Relaxed surfaces of ZrScNi2Pb2 (R3m)

Miller indices refer to the conventional cell with roughly a = 4.4 Å, c = 21.5 Å. A slab's termination, or an adsorbate's site, needn't be the most stable one. Unless it was free, the lattice is the bulk crystal's, which may come from another functional.

A (0001) slab (2 Ni, 2 Pb, 1 Sc and 1 Zr atoms), relaxed in RPBE with the first 3 atoms held:
6
Lattice="4.4615 0 0 -2.2308 3.8638 0 0 0 20.5278" pbc="T T F"
Pb 0 0 6.426
Ni 2.231 1.288 7.217
Zr 0 2.576 8.068
Pb 2.231 1.288 9.949
Ni 0 2.576 10.781
Sc 0 0 11.577

A (0001) slab with C added as an adsorbate (1 C, 6 Ni, 6 Pb, 3 Sc and 3 Zr atoms), relaxed in RPBE with the first 9 atoms held:
19
Lattice="0 7.7276 0 -6.6923 3.8638 0 0 0 20.5278" pbc="T T F"
Pb 0 0 6.426
Pb -2.231 3.864 6.426
Pb -4.462 7.728 6.426
Ni -2.231 1.288 7.217
Ni -4.462 5.152 7.217
Ni 0 5.152 7.217
Zr -4.462 2.576 8.068
Zr 0 2.576 8.068
Zr -2.231 6.44 8.068
Pb -2.231 1.423 9.781
Pb -4.325 5.152 10.06
Pb -0.136 5.152 10.06
Ni -6.676 6.445 10.795
Ni -4.478 10.309 10.795
Ni -2.231 6.645 10.879
Sc -0.054 0.122 11.727
Sc -4.407 7.849 11.727
C -2.231 8.027 12.247
Sc -2.231 2.432 12.399

A (0001) slab with C added as an adsorbate (1 C, 6 Ni, 6 Pb, 3 Sc and 3 Zr atoms), relaxed in RPBE with the first 9 atoms held:
19
Lattice="0 7.7276 0 -6.6923 3.8638 0 0 0 20.5278" pbc="T T F"
Sc 0 0 6.451
Sc -2.231 3.864 6.451
Sc -4.462 7.728 6.451
Ni -4.462 2.576 7.235
Ni 0 2.576 7.235
Ni -2.231 6.44 7.235
Pb -2.231 1.288 8.094
Pb -4.462 5.152 8.094
Pb 0 5.152 8.094
Zr 0 2.549 9.903
Zr -1.684 6.642 10.046
Zr -5.008 10.505 10.046
C 0 0.371 10.649
Ni -1.879 1.184 11.081
Ni 0 4.898 11.128
Ni -4.814 5.047 11.081
Pb -2.436 3.859 11.565
Pb -4.256 7.723 11.565
Pb 0 7.192 12.904

A (0001) slab (6 Ni, 6 Pb, 3 Sc and 3 Zr atoms), relaxed in RPBE with the first 9 atoms held:
18
Lattice="0 7.7276 0 -6.6923 3.8638 0 0 0 20.5278" pbc="T T F"
Sc 0 0 6.451
Sc -2.231 3.864 6.451
Sc -4.462 7.728 6.451
Ni -4.462 2.576 7.235
Ni 0 2.576 7.235
Ni -2.231 6.44 7.235
Pb -2.231 1.288 8.094
Pb -4.462 5.152 8.094
Pb 0 5.152 8.094
Zr -4.46 2.576 9.943
Zr -6.69 6.437 9.943
Zr -2.227 6.44 9.943
Ni -2.227 1.287 10.846
Ni -4.459 5.151 10.845
Ni -6.689 9.015 10.845
Pb -6.689 3.863 11.615
Pb -2.228 3.863 11.609
Pb -4.459 7.726 11.609
